Relaxed crystal structures

IrAl5 (I4/mcm), relaxed in r2SCAN:
{"group": "I4/mcm", "cell": {"a": 6.415, "c": 9.651}, "sites": [["Ir", "4a", 0, 0, 0.25], ["Al", "4c", 0, 0, 0], ["Al", "16l", 0.153, 0.653, 0.145]]}

LaAgAl6 (P4/mmm), relaxed in r2SCAN:
{"group": "P4/mmm", "cell": {"a": 4.47, "c": 8.128}, "sites": [["La", "1a", 0, 0, 0], ["Ag", "1b", 0, 0, 0.5], ["Al", "2h", 0.5, 0.5, 0.1547], ["Al", "4i", 0, 0.5, 0.3286]]}

RhAl5 (I4/mcm), relaxed in r2SCAN:
{"group": "I4/mcm", "cell": {"a": 6.385, "c": 9.657}, "sites": [["Rh", "4a", 0, 0, 0.25], ["Al", "4c", 0, 0, 0], ["Al", "16l", 0.1535, 0.6535, 0.1443]]}

TiRhAl5 (P4/mmm), relaxed in r2SCAN:
{"group": "P4/mmm", "cell": {"a": 4.115, "c": 6.59}, "sites": [["Ti", "1a", 0, 0, 0], ["Rh", "1b", 0, 0, 0.5], ["Al", "1c", 0.5, 0.5, 0], ["Al", "4i", 0, 0.5, 0.2894]]}

ZnAl8 (I4/mmm), relaxed in r2SCAN:
{"group": "I4/mmm", "cell": {"a": 8.445, "c": 3.969}, "sites": [["Zn", "2a", 0, 0, 0], ["Al", "8h", 0.334, 0.334, 0], ["Al", "8i", 0.3325, 0, 0]]}
